Relaxed surfaces of PIZn2 (Pna21)

Miller indices refer to the conventional cell with roughly a = 7.1 Å, b = 8.2 Å, c = 6.7 Å. A slab's termination, or an adsorbate's site, needn't be the most stable one. Unless it was free, the lattice is the bulk crystal's, which may come from another functional.

A (011) slab (8 I, 8 P and 16 Zn atoms), relaxed in r2SCAN+rVV10 with the first 14 atoms held:
32
Lattice="7.1577 0 0 0 10.7455 0 0 0 23.6642" pbc="T T F"
P 2.955 1.841 9.763
P 0.624 7.214 9.763
Zn 4.359 3.511 10.419
Zn 6.378 8.883 10.419
P 6.534 3.454 11.088
P 4.202 8.827 11.088
Zn 3.256 0.144 11.253
Zn 0.323 5.517 11.253
I 2.949 5.041 12.411
I 0.63 10.414 12.411
Zn 6.834 2.321 13.042
Zn 3.902 7.694 13.042
I 4.208 1.278 13.733
I 6.528 6.65 13.733
I 0.515 3.829 7.066
I 3.064 9.202 7.066
I 6.625 0.143 8.401
Zn 4.01 0.448 8.353
I 4.111 5.515 8.401
Zn 6.727 5.821 8.353
Zn 0.727 2.45 9.495
Zn 2.851 7.823 9.495
P 0.589 2.915 15.05
Zn 2.817 3.515 15.103
P 2.99 8.288 15.05
Zn 0.762 8.888 15.103
Zn 6.007 4.26 15.62
Zn 4.73 9.633 15.62
Zn 0.03 0.984 16.025
Zn 3.549 6.357 16.025
P 4.099 4.363 16.783
P 6.638 9.735 16.783

A (100) slab (8 I, 8 P and 16 Zn atoms), relaxed in r2SCAN+rVV10:
32
Lattice="6.8223 0 0 0 8.3019 0 0 0 26.5765" pbc="T T F"
P 3.31 1.168 6.916
I 3.377 5.216 7.213
Zn 5.229 0.443 7.758
Zn 2.212 7.764 7.916
Zn 5.826 5.431 7.979
I 0.023 3.088 8.49
P 0.019 7.362 8.519
Zn 3.092 2.476 8.728
Zn 6.381 7.034 10.759
P 3.487 3.099 10.874
I 3.499 7.293 10.886
Zn 5.711 3.506 11.163
Zn 2.304 4.846 11.733
P 0.082 5.226 12.057
I 0.105 1.078 12.173
Zn 3 1.406 12.322
Zn 6.411 5.557 14.254
I 3.517 5.229 14.403
P 3.493 1.075 14.52
Zn 5.715 0.695 14.844
Zn 2.299 7.657 15.414
I 0.088 3.143 15.691
P 0.076 7.25 15.703
Zn 2.969 2.883 15.817
Zn 6.503 6.627 17.848
P 3.43 3.211 18.057
I 3.434 7.239 18.086
Zn 2.415 1.28 18.597
Zn 5.623 3.613 18.661
Zn 1.818 4.594 18.819
I 6.788 1.065 19.364
P 6.721 5.319 19.661

A (011) slab (8 I, 8 P and 16 Zn atoms), relaxed in r2SCAN+rVV10 with the first 14 atoms held:
32
Lattice="7.1577 0 0 0 10.7455 0 0 0 23.7062" pbc="T T F"
I 2.949 5.041 9.973
I 0.63 10.414 9.973
Zn 6.834 2.321 10.605
Zn 3.902 7.694 10.605
I 4.208 1.278 11.295
I 6.528 6.65 11.295
Zn 2.799 3.529 12.411
Zn 0.78 8.901 12.411
P 0.624 2.883 12.596
P 2.955 8.255 12.596
Zn 6.378 4.552 13.252
Zn 4.359 9.925 13.252
P 4.202 4.495 13.921
P 6.534 9.868 13.921
P 3.085 1.598 6.87
P 0.493 6.971 6.87
Zn 1.312 2.595 7.719
Zn 2.267 7.967 7.719
Zn 4.657 2.846 7.802
Zn 6.08 8.219 7.802
Zn 3.249 0.255 8.726
P 6.634 3.479 8.653
Zn 0.33 5.627 8.726
P 4.103 8.852 8.653
Zn 0.354 1.221 14.197
Zn 3.225 6.593 14.197
I 2.906 0.622 15.313
I 0.673 5.995 15.313
Zn 4.398 2.785 15.362
Zn 6.338 8.158 15.362
I 6.521 2.148 16.643
I 4.215 7.521 16.643

A (010) slab (8 I, 8 P and 16 Zn atoms), relaxed in r2SCAN+rVV10:
32
Lattice="6.8223 0 0 0 7.1577 0 0 0 29.5595" pbc="T T F"
P 3.341 6.619 7
I 0.035 4.1 7.487
Zn 2.574 4.725 7.914
Zn 5.178 6.92 8.224
Zn 1.957 0.317 8.552
P 6.776 0.61 9.567
I 3.451 2.881 9.563
Zn 6.449 2.855 9.896
Zn 6.4 6.368 11.351
I 3.519 6.48 11.646
P 0.108 4.181 11.684
Zn 2.33 3.926 12.121
Zn 5.73 3.215 13.354
I 0.13 0.602 13.734
P 3.518 2.881 13.749
Zn 3.024 0.674 14.055
Zn 3.024 4.253 15.504
I 0.13 4.181 15.825
P 3.518 6.46 15.811
Zn 5.73 6.794 16.206
Zn 2.33 0.347 17.438
P 0.108 0.603 17.875
I 3.519 2.901 17.913
Zn 6.4 2.789 18.209
Zn 6.449 6.434 19.663
P 6.776 4.189 19.992
I 3.451 6.46 19.997
Zn 1.957 3.896 21.007
Zn 5.178 3.341 21.335
Zn 2.574 1.146 21.645
I 0.035 0.521 22.073
P 3.341 3.04 22.559

A (110) slab (16 I, 16 P and 32 Zn atoms), relaxed in r2SCAN+rVV10 with the first 24 atoms held:
64
Lattice="10.9615 0 0 0 13.6446 0 0 0 25.122" pbc="T T F"
Zn 8.591 3.969 11.077
Zn 8.591 10.791 11.077
I 8.205 6.813 11.211
I 8.205 13.635 11.211
I 5.816 3.402 11.607
I 5.816 10.224 11.607
Zn 5.431 0.558 11.741
Zn 5.431 7.38 11.741
I 1.158 6.813 12.561
I 1.158 13.635 12.561
Zn 0.969 3.969 12.923
Zn 0.969 10.791 12.923
P 9.722 3.416 12.973
P 9.722 10.238 12.973
Zn 9.641 1.187 13.439
Zn 9.641 8.009 13.439
P 5.056 0.005 13.918
Zn 4.583 4.598 13.929
P 5.056 6.827 13.918
Zn 4.583 11.42 13.929
Zn 3.151 1.187 14.31
P 2.678 3.416 14.321
Zn 3.151 8.009 14.31
P 2.678 10.238 14.321
P 4.972 3.556 7.124
P 4.982 10.469 7.139
I 7.407 0.162 7.218
Zn 7.068 11.018 7.794
P 0.601 0.231 7.917
Zn 7.042 3.739 7.865
P 0.627 7.012 7.935
Zn 5.055 1.611 8.289
Zn 9.718 1.401 8.416
Zn 4.814 8.692 8.448
Zn 10.58 5.166 8.629
Zn 10.091 8.489 8.608
Zn 10.612 12.013 8.62
Zn 4.437 4.931 8.811
Zn 4.382 11.809 8.841
P 9.026 3.548 8.874
P 9 10.437 8.86
Zn 2.002 0.766 9.6
Zn 2.04 7.463 9.652
P 4.209 0.181 9.842
P 4.287 6.972 9.802
I 1.847 3.556 10.272
I 1.856 10.322 10.286
Zn 8.844 4.672 14.629
Zn 8.761 11.399 14.66
Zn 6.814 0.908 15.031
P 8.785 6.858 15.24
P 8.878 13.62 15.28
Zn 6.538 7.441 15.612
I 6.527 10.353 15.728
I 6.564 3.439 15.772
Zn 1.661 4.341 16.073
Zn 1.577 11.071 16.064
Zn 10.497 0.952 16.441
Zn 10.453 7.63 16.474
I 1.937 6.816 16.927
I 1.935 13.593 16.882
I 10.556 3.387 17.383
I 10.484 10.159 17.354
I 5.782 6.969 18.013
